Relaxed structures: Pm-3m CsCl(110) on Ia-3 Lu2O3(110)

6 cells of CsCl(110) on 2 of Lu2O3(110), with [1-12] along [001]; the film is strained by +2.1% and +2.1% in the plane and −1.4% along its normal. The learned potential PET-MAD placed the film on the substrate, for up to three pairs of terminations. DFT then relaxed up to 6 Å on each side of the interface, with the rest of the substrate held and the rest of the film rigid, and the same atoms of each slab alone.

The interface (42 Cl, 42 Cs, 80 Lu and 120 O atoms), relaxed in r2SCAN+rVV10:
284
Lattice="5.9118 8.3605 0 -11.8235 8.3605 0 0 0 50.4" pbc="T T F"
O 0.826 4.126 6.86
O -8.106 10.649 6.944
O 0.762 10.649 6.944
O -2.13 12.486 6.86
O -2.43 5.718 7.082
O -6.493 6.754 7.101
O 2.374 6.754 7.101
Lu -7.642 8.573 7.09
Lu 1.225 8.573 7.09
O -5.386 14.079 7.082
Lu 1.488 2.146 7.264
Lu -4.407 6.322 7.301
Lu 4.46 6.322 7.301
Lu -1.467 10.507 7.264
Lu -1.201 4.028 7.442
Lu -4.157 12.388 7.442
O -0.664 1.874 7.451
O -9.637 8.367 7.484
O -0.769 8.367 7.484
O -3.62 10.235 7.451
Lu -7.2 5.172 8.532
Lu 1.668 5.172 8.532
O -4.957 5.049 8.843
O -3.788 7.588 8.813
O 5.08 7.588 8.813
O -7.913 13.41 8.843
Lu -1.661 7.018 8.861
O -6.746 9.131 8.871
O 2.121 9.131 8.871
Lu -7.57 11.251 8.947
Lu 1.298 11.251 8.947
Lu -4.617 15.379 8.861
O 1.997 2.998 9.142
O -2.498 3.281 9.109
O -0.438 5.22 9.098
O -0.959 11.359 9.142
O -5.454 11.641 9.109
O -3.393 13.58 9.098
Lu -1.642 1.225 9.206
Lu -4.598 9.585 9.206
O -6.9 6.208 10.54
O 1.968 6.208 10.54
O -9.585 8.261 10.462
O -0.718 8.261 10.462
Lu -4.64 6.411 10.589
Lu 4.228 6.411 10.589
O -0.435 2.232 10.734
O -3.391 10.593 10.734
Lu -1.466 4.191 10.806
Lu -7.395 8.357 10.821
Lu 1.472 8.357 10.821
Lu -4.421 12.552 10.806
O -2.509 6.129 10.881
O -5.465 14.489 10.881
Lu -10.138 10.319 11.034
Lu -1.271 10.319 11.034
O -7.888 10.516 11.04
O 0.979 10.516 11.04
O -5.194 8.432 11.146
O 3.674 8.432 11.146
Lu -10.15 7.177 12.392
Lu -1.282 7.177 12.392
O -2.507 3.132 12.468
O -4.941 5.407 12.476
O -5.463 11.492 12.468
O -7.896 13.767 12.476
Lu -1.282 1.322 12.632
O -0.449 5.082 12.553
Lu -7.194 5.503 12.632
Lu 1.674 5.503 12.632
Lu -4.238 9.683 12.632
O -3.405 13.442 12.553
O 1.985 3.361 12.711
O -0.971 11.721 12.711
O -8.035 7.595 12.788
O 0.832 7.595 12.788
O -10.991 9.131 12.796
O -2.123 9.131 12.796
Lu -4.63 3.274 12.872
Lu -7.586 11.634 12.872
O -5.079 8.356 14.122
O 3.788 8.356 14.122
Lu -1.674 4.319 14.202
O -2.252 6.504 14.207
Lu -4.63 12.679 14.202
O -5.208 14.865 14.207
Lu 1.478 2.09 14.442
Lu -4.434 6.27 14.442
Lu 4.434 6.27 14.442
O -8.164 10.13 14.357
O 0.703 10.13 14.357
Lu -1.478 10.451 14.442
O -0.704 2.41 14.527
O -3.659 10.771 14.527
O -6.615 6.037 14.677
O 2.252 6.037 14.677
Lu -7.194 8.222 14.682
Lu 1.674 8.222 14.682
O -3.788 4.185 14.762
O -6.744 12.545 14.762
Lu -1.282 0.906 16.012
Lu -4.238 9.267 16.012
O 2.123 3.41 16.088
O -0.832 4.946 16.096
O -0.832 11.77 16.088
O -3.788 13.306 16.096
O -10.852 9.18 16.173
O -1.985 9.18 16.173
Lu -1.674 7.038 16.252
O -8.419 7.459 16.331
O 0.449 7.459 16.331
Lu -7.586 11.219 16.252
Lu 1.282 11.219 16.252
Lu -4.63 15.399 16.252
O -3.927 7.134 16.408
O 4.941 7.134 16.408
O -6.361 9.409 16.416
O 2.507 9.409 16.416
Lu -7.586 5.364 16.492
Lu 1.282 5.364 16.492
O -3.659 4.094 17.742
O -6.615 12.454 17.742
O -0.971 2.046 17.827
Lu 1.282 2.229 17.822
O -3.927 10.406 17.827
Lu -1.674 10.589 17.822
O -6.361 6.411 17.977
O 2.507 6.411 17.977
Lu -1.478 4.18 18.062
Lu -7.39 8.361 18.062
Lu 1.478 8.361 18.062
O -8.419 10.31 18.147
O 0.449 10.31 18.147
Lu -4.434 12.541 18.062
Lu -4.238 6.132 18.302
O -1.985 6.315 18.297
Lu -7.194 14.492 18.302
O -4.941 14.675 18.297
O 0.704 4.267 18.382
O -2.252 12.627 18.382
Lu -4.22 3.019 19.592
Lu -7.179 11.353 19.64
O -8.41 7.308 19.722
O 0.415 7.298 19.67
O -10.866 9.58 19.705
O -1.979 9.553 19.72
Lu 1.684 5.5 19.813
O -6.346 9.257 19.804
O 2.515 9.262 19.753
Lu -1.289 1.321 19.883
Lu -7.166 5.496 19.892
O 4.944 7.533 19.944
Lu -4.232 9.695 19.858
O -5.056 4.979 20.044
O -3.917 7.55 19.959
O -5.048 11.813 20.04
O -8.039 13.29 20.008
O -2.109 3.428 20.078
Lu -1.705 7.427 20.108
Lu -10.55 7.473 20.056
O 0.812 4.146 21.3
O 0.646 10.633 21.293
Lu 1.275 8.461 21.372
O -8.191 10.642 21.415
O -2.056 12.509 21.444
Lu -7.563 8.478 21.472
O -5.185 14.366 21.59
Lu 1.453 2.082 21.69
O -2.284 5.938 21.68
O 2.256 6.579 21.662
Lu -1.489 10.403 21.71
Lu -7.418 14.583 21.728
Lu -4.48 6.346 21.796
O -6.635 6.564 21.8
O -3.661 10.262 21.892
O -0.726 1.806 21.959
O -9.695 8.388 22.013
Lu -4.231 12.473 21.957
Lu -1.297 3.994 22.064
O -0.834 8.312 22.075
Lu 1.674 5.012 23.019
O 2.152 9.165 23.133
O -4.944 4.89 23.211
Lu 1.314 11.196 23.185
O 5.073 7.53 23.282
O -6.712 9.13 23.349
O -5.575 11.654 23.316
O -8.017 13.277 23.316
Lu -1.216 13.301 23.256
Lu -4.676 15.472 23.305
Lu -1.691 6.97 23.405
O -3.708 7.738 23.435
Lu -7.676 11.177 23.434
O 1.942 2.952 23.57
O -0.319 5.361 23.594
Lu -4.736 9.696 23.577
O -0.804 11.165 23.608
O -2.448 3.118 23.662
Lu 4.11 9.376 23.66
O -3.263 13.951 23.676
Cl -11.284 8.867 25.655
Cs -6.766 14 25.829
Cl -3.869 10.731 25.898
Cs 0.927 3.853 26.139
Cl 2.857 8.586 26.135
Cl -6.327 4.842 26.21
Cl -1.551 6.671 26.227
Cs -0.648 9.878 26.209
Cl -7.735 10.711 26.227
Cs -8.448 7.349 26.25
Cs -4.682 7.633 26.312
Cs -3.009 3.642 26.365
Cs -5.616 11.202 28.908
Cl 3.182 4.995 29.041
Cs 0.4 7.141 29.047
Cl -4.604 14.712 29.009
Cl -0.758 3.589 29.13
Cs 4.332 8.437 29.07
Cs -9.542 9.889 29.13
Cl -6.633 7.731 29.191
Cl -2.671 9.06 29.192
Cl 1.231 10.649 29.18
Cs -1.792 12.546 29.167
Cs -3.657 5.712 29.386
Cl 0.28 0.788 31.973
Cs -2.676 2.878 31.973
Cs 1.265 4.272 31.973
Cl -5.632 4.968 31.973
Cl -1.69 6.362 31.973
Cs -8.588 7.058 31.973
Cl 2.251 7.755 31.973
Cs -4.646 8.452 31.973
Cs -0.705 9.845 31.973
Cl -7.602 10.542 31.973
Cl -3.661 11.935 31.973
Cs -6.617 14.025 31.973
Cl -0.705 3.575 34.825
Cl 3.236 4.968 34.825
Cs -3.661 5.665 34.825
Cs 0.28 7.058 34.825
Cl -6.617 7.755 34.825
Cs 4.221 8.452 34.825
Cl -2.676 9.149 34.825
Cs -9.573 9.845 34.825
Cl 1.265 10.542 34.825
Cs -5.632 11.239 34.825
Cs -1.69 12.632 34.825
Cl -4.646 14.722 34.825
Cl 0.28 0.788 37.677
Cs -2.676 2.878 37.677
Cs 1.265 4.272 37.677
Cl -5.632 4.968 37.677
Cl -1.69 6.362 37.677
Cs -8.588 7.058 37.677
Cl 2.251 7.755 37.677
Cs -4.646 8.452 37.677
Cs -0.705 9.845 37.677
Cl -7.602 10.542 37.677
Cl -3.661 11.935 37.677
Cs -6.617 14.025 37.677
Cl -0.706 3.567 40.545
Cl 3.235 4.96 40.545
Cs -3.657 5.679 40.54
Cs 0.285 7.073 40.54
Cl -6.618 7.747 40.545
Cs 4.226 8.466 40.54
Cl -2.677 9.14 40.545
Cs -9.568 9.86 40.54
Cl 1.264 10.534 40.545
Cs -5.627 11.253 40.54
Cs -1.686 12.646 40.54
Cl -4.647 14.714 40.545
Cl 0.279 0.784 43.374
Cs -2.675 2.878 43.382
Cs 1.266 4.271 43.382
Cl -5.633 4.964 43.374
Cl -1.692 6.357 43.374
Cs -8.587 7.058 43.382
Cl 2.249 7.751 43.374
Cs -4.646 8.452 43.382
Cs -0.705 9.845 43.382
Cl -7.604 10.538 43.374
Cl -3.662 11.931 43.374
Cs -6.617 14.025 43.382

The strained slab of Pm-3m CsCl(110) alone (42 Cl and 42 Cs atoms), relaxed in r2SCAN+rVV10:
84
Lattice="5.9118 8.3605 0 -11.8235 8.3605 0 0 0 30.24" pbc="T T F"
Cs -0.736 9.825 6.55
Cl 0.247 0.758 6.566
Cs -2.699 2.858 6.551
Cs 1.239 4.255 6.554
Cl -5.659 4.935 6.564
Cl -1.724 6.335 6.564
Cs -8.613 7.039 6.552
Cl 2.217 7.729 6.564
Cs -4.677 8.432 6.561
Cl -7.638 10.514 6.569
Cl -3.694 11.908 6.566
Cs -6.64 14.002 6.552
Cl -0.729 3.551 9.388
Cl 3.204 4.945 9.386
Cs -3.682 5.64 9.399
Cs 0.253 7.035 9.391
Cl -6.636 7.733 9.379
Cs 4.196 8.421 9.394
Cl -2.703 9.126 9.388
Cs -9.597 9.825 9.398
Cl 1.233 10.515 9.389
Cs -5.652 11.217 9.394
Cs -1.711 12.609 9.396
Cl -4.677 14.694 9.385
Cl 0.251 0.768 12.282
Cs -2.705 2.858 12.282
Cs 1.236 4.251 12.282
Cl -5.661 4.948 12.282
Cl -1.72 6.341 12.282
Cs -8.617 7.038 12.282
Cl 2.221 7.735 12.282
Cs -4.676 8.431 12.282
Cs -0.735 9.825 12.282
Cl -7.632 10.522 12.282
Cl -3.691 11.915 12.282
Cs -6.647 14.005 12.282
Cl -0.735 3.555 15.134
Cl 3.206 4.948 15.134
Cs -3.691 5.645 15.134
Cs 0.251 7.038 15.134
Cl -6.647 7.735 15.134
Cs 4.192 8.431 15.134
Cl -2.705 9.128 15.134
Cs -9.602 9.825 15.134
Cl 1.236 10.522 15.134
Cs -5.661 11.218 15.134
Cs -1.72 12.612 15.134
Cl -4.676 14.702 15.134
Cl 0.251 0.768 17.986
Cs -2.705 2.858 17.986
Cs 1.236 4.251 17.986
Cl -5.661 4.948 17.986
Cl -1.72 6.341 17.986
Cs -8.617 7.038 17.986
Cl 2.221 7.735 17.986
Cs -4.676 8.431 17.986
Cs -0.735 9.825 17.986
Cl -7.632 10.522 17.986
Cl -3.691 11.915 17.986
Cs -6.647 14.005 17.986
Cs -3.686 5.659 20.848
Cs 0.255 7.052 20.848
Cs 4.196 8.446 20.848
Cs -9.598 9.839 20.848
Cs -5.657 11.233 20.848
Cs -1.716 12.626 20.848
Cl -0.736 3.546 20.854
Cl 3.205 4.94 20.854
Cl -6.648 7.726 20.854
Cl -2.706 9.12 20.854
Cl 1.235 10.513 20.854
Cl -4.677 14.694 20.854
Cl 0.249 0.763 23.683
Cs -2.705 2.858 23.69
Cs 1.236 4.251 23.69
Cl -5.662 4.944 23.683
Cl -1.721 6.337 23.683
Cs -8.617 7.038 23.69
Cl 2.22 7.731 23.683
Cs -4.676 8.431 23.69
Cs -0.734 9.825 23.69
Cl -7.633 10.517 23.683
Cl -3.692 11.911 23.683
Cs -6.646 14.005 23.69

The interface (42 Cl, 42 Cs, 80 Lu and 120 O atoms), relaxed in r2SCAN+rVV10:
284
Lattice="5.9118 8.3605 0 -11.8235 8.3605 0 0 0 50.4" pbc="T T F"
O -3.636 7.742 6.939
O 5.231 7.742 6.939
O -6.857 9.109 6.938
O 2.011 9.109 6.938
Lu 1.667 4.94 7.011
O -5.064 4.956 7.016
O -8.02 13.316 7.016
Lu -1.288 13.3 7.011
O -0.438 5.33 7.106
O -3.394 13.69 7.106
Lu -1.708 7.018 7.223
Lu -7.609 11.172 7.203
Lu 1.258 11.172 7.203
Lu -4.664 15.379 7.223
O 1.951 2.932 7.28
O -2.59 3.157 7.33
O -1.005 11.293 7.28
O -5.546 11.518 7.33
Lu -4.771 9.493 7.383
Lu 4.097 9.493 7.383
Lu -4.627 6.384 8.517
Lu 4.241 6.384 8.517
O -9.61 8.266 8.548
O -0.742 8.266 8.548
O -6.918 6.172 8.678
O 1.949 6.173 8.678
O -0.464 2.188 8.833
Lu -1.437 4.136 8.768
O -3.42 10.548 8.833
Lu -4.393 12.496 8.768
O -2.495 6.112 8.946
Lu -7.423 8.334 8.851
Lu 1.444 8.334 8.851
O -5.451 14.472 8.946
Lu -10.188 10.306 9.149
Lu -1.321 10.306 9.149
O -5.255 8.445 9.208
O 3.612 8.445 9.208
O -7.92 10.463 9.193
O 0.948 10.463 9.193
O -4.913 5.439 10.531
Lu -1.287 7.152 10.51
O -7.869 13.799 10.531
Lu -4.243 15.513 10.51
O -2.499 3.146 10.558
O -5.455 11.506 10.558
Lu -1.303 1.327 10.722
O -0.446 5.077 10.652
Lu -7.19 5.506 10.743
Lu 1.678 5.506 10.743
Lu -4.259 9.687 10.722
O -3.402 13.438 10.652
O 1.973 3.367 10.811
O -0.983 11.727 10.811
O -8.06 7.6 10.894
O 0.807 7.6 10.894
O -11.003 9.106 10.908
O -2.136 9.106 10.908
Lu -4.619 3.291 10.959
Lu -7.575 11.652 10.959
O -5.079 8.356 12.232
O 3.788 8.356 12.232
Lu -1.674 4.319 12.312
O -2.252 6.504 12.317
Lu -4.63 12.679 12.312
O -5.208 14.865 12.317
O -8.164 10.13 12.467
O 0.703 10.13 12.467
Lu 1.478 2.09 12.552
O -0.704 2.41 12.637
Lu -4.434 6.27 12.552
Lu 4.434 6.27 12.552
Lu -1.478 10.451 12.552
O -3.659 10.771 12.637
O -6.615 6.037 12.787
O 2.252 6.037 12.787
Lu -7.194 8.222 12.792
Lu 1.674 8.222 12.792
O -3.788 4.185 12.872
O -6.744 12.545 12.872
Lu -1.282 0.906 14.122
Lu -4.238 9.267 14.122
O 2.123 3.41 14.199
O -0.832 4.946 14.206
O -0.832 11.77 14.199
O -3.788 13.306 14.206
O -10.852 9.18 14.284
O -1.985 9.18 14.284
Lu -1.674 7.038 14.362
O -8.419 7.459 14.441
O 0.449 7.459 14.441
Lu -7.586 11.219 14.362
Lu 1.282 11.219 14.362
Lu -4.63 15.399 14.362
O -3.927 7.134 14.518
O 4.941 7.134 14.518
O -6.361 9.409 14.526
O 2.507 9.409 14.526
Lu -7.586 5.364 14.603
Lu 1.282 5.364 14.603
O -0.971 2.046 15.938
Lu 1.282 2.229 15.932
O -3.659 4.094 15.853
O -3.927 10.406 15.938
Lu -1.674 10.589 15.932
O -6.615 12.454 15.853
O -6.361 6.411 16.088
O 2.507 6.411 16.088
Lu -1.478 4.18 16.173
Lu -7.39 8.361 16.173
Lu 1.478 8.361 16.173
Lu -4.434 12.541 16.173
O -8.419 10.31 16.257
O 0.449 10.31 16.257
Lu -4.238 6.132 16.413
O -1.985 6.315 16.407
Lu -7.194 14.492 16.413
O -4.941 14.675 16.407
O 0.704 4.267 16.492
O -2.252 12.627 16.492
Lu -4.238 2.997 17.743
Lu -7.194 11.357 17.743
O -8.419 7.312 17.819
O 0.449 7.312 17.819
O -10.852 9.587 17.827
O -1.985 9.587 17.827
O -6.361 9.262 17.904
O 2.507 9.262 17.904
Lu -1.282 1.322 17.983
Lu -7.194 5.503 17.983
Lu 1.674 5.503 17.983
Lu -4.238 9.683 17.983
O -2.123 3.414 18.139
O -5.079 4.951 18.147
O -3.927 7.541 18.062
O 4.941 7.541 18.062
O -5.079 11.775 18.139
O -8.035 13.311 18.147
Lu -10.542 7.454 18.223
Lu -1.674 7.454 18.223
O 0.813 4.192 19.48
Lu -7.597 8.501 19.54
O -8.171 10.676 19.536
O -2.121 12.536 19.472
Lu 1.28 8.51 19.574
O 0.704 10.682 19.573
O -2.243 5.946 19.725
O -5.207 14.316 19.714
Lu -4.423 6.263 19.759
Lu -1.489 10.437 19.788
Lu -10.34 10.455 19.789
Lu -7.388 14.631 19.764
O -6.606 6.595 19.862
O 2.252 6.607 19.861
O -0.698 1.858 20.037
Lu -1.277 4.028 20.019
O -3.673 10.221 20.029
Lu -4.223 12.406 19.996
O -9.719 8.354 20.117
O -0.843 8.355 20.122
Lu -7.15 5.096 21.369
Lu 1.675 5.136 21.386
O -3.806 7.62 21.421
O 5.078 7.574 21.443
O -6.761 9.136 21.416
O -4.946 4.985 21.46
O 2.145 9.162 21.493
O -7.923 13.374 21.451
Lu -7.546 11.25 21.592
O 2.03 2.991 21.724
O -2.521 3.254 21.71
Lu -1.668 7.016 21.683
Lu 1.235 11.202 21.663
O -5.409 11.672 21.701
O -3.385 13.646 21.747
Lu -4.649 15.438 21.668
O -0.481 5.182 21.822
O -0.99 11.275 21.756
Lu -4.64 9.571 21.924
Lu -1.586 1.203 21.951
Lu -4.659 6.527 23.002
Lu 4.193 6.457 23.045
O -9.677 8.42 23.045
O -6.849 6.258 23.121
O 2.01 6.341 23.101
O -0.625 8.241 23.08
O -3.368 10.647 23.247
Lu -4.265 12.584 23.249
O -0.353 2.389 23.338
Lu -1.588 4.167 23.283
Lu -7.458 8.352 23.288
O -2.672 5.962 23.383
Lu 1.609 8.42 23.415
Lu -1.311 10.127 23.52
O -5.651 14.164 23.529
Lu -9.997 10.418 23.557
O -7.846 10.505 23.555
O -5.338 8.428 23.716
O 3.749 8.435 23.673
O 0.814 10.502 23.699
Cs -0.337 6.336 25.713
Cl -2.916 12.721 25.735
Cl 1.819 3.568 25.777
Cs -5.646 10.387 25.841
Cs -0.86 1.428 25.995
Cl -2.748 4.087 25.975
Cl -2.351 9.027 26.001
Cl -8.472 8.341 26.11
Cs -5.9 6.3 26.223
Cl 2.225 8.174 26.347
Cs -5.413 14.814 26.292
Cs 0.337 10.803 26.614
Cs -8.951 10.597 28.804
Cl -5.919 12.666 28.949
Cs -2.812 6.487 29.03
Cl -5.793 8.489 28.985
Cs -2.968 10.64 29.024
Cl -0.006 0.079 29.113
Cl -0.073 4.33 29.131
Cs 2.811 6.334 29.074
Cs -2.859 2.231 29.228
Cl -5.872 4.479 29.181
Cs -8.776 6.48 29.172
Cl -0.035 8.577 29.241
Cs 0.016 2.257 31.927
Cl -2.94 4.347 31.927
Cl 2.972 4.347 31.927
Cs -5.896 6.438 31.927
Cs 0.016 6.437 31.927
Cl -8.852 8.528 31.927
Cl -2.94 8.528 31.927
Cl 2.972 8.528 31.927
Cs -5.896 10.618 31.927
Cs 0.016 10.618 31.927
Cl -2.94 12.708 31.927
Cs -5.896 14.798 31.927
Cl 0.016 0.167 34.779
Cs -2.94 2.257 34.779
Cl -5.896 4.347 34.779
Cl 0.016 4.347 34.779
Cs -8.852 6.438 34.779
Cs -2.94 6.438 34.779
Cs 2.972 6.438 34.779
Cl -5.896 8.528 34.779
Cl 0.016 8.528 34.779
Cs -8.852 10.618 34.779
Cs -2.94 10.618 34.779
Cl -5.896 12.708 34.779
Cs 0.016 2.257 37.631
Cl -2.94 4.347 37.631
Cl 2.972 4.347 37.631
Cs -5.896 6.438 37.631
Cs 0.016 6.437 37.631
Cl -8.852 8.528 37.631
Cl -2.94 8.528 37.631
Cl 2.972 8.528 37.631
Cs -5.896 10.618 37.631
Cs 0.016 10.618 37.631
Cl -2.94 12.708 37.631
Cs -5.896 14.798 37.631
Cl 0.009 0.163 40.499
Cs -2.928 2.266 40.493
Cl -5.903 4.344 40.499
Cl 0.009 4.344 40.499
Cs -8.84 6.446 40.493
Cs -2.928 6.446 40.493
Cs 2.984 6.446 40.493
Cl -5.903 8.524 40.499
Cl 0.009 8.524 40.499
Cs -8.84 10.627 40.493
Cs -2.928 10.627 40.493
Cl -5.903 12.704 40.499
Cs 0.016 2.258 43.335
Cl -2.944 4.345 43.328
Cl 2.968 4.345 43.328
Cs -5.896 6.438 43.335
Cs 0.016 6.438 43.335
Cl -8.855 8.525 43.328
Cl -2.944 8.525 43.328
Cl 2.968 8.525 43.328
Cs -5.896 10.618 43.335
Cs 0.016 10.618 43.335
Cl -2.943 12.705 43.328
Cs -5.896 14.798 43.335
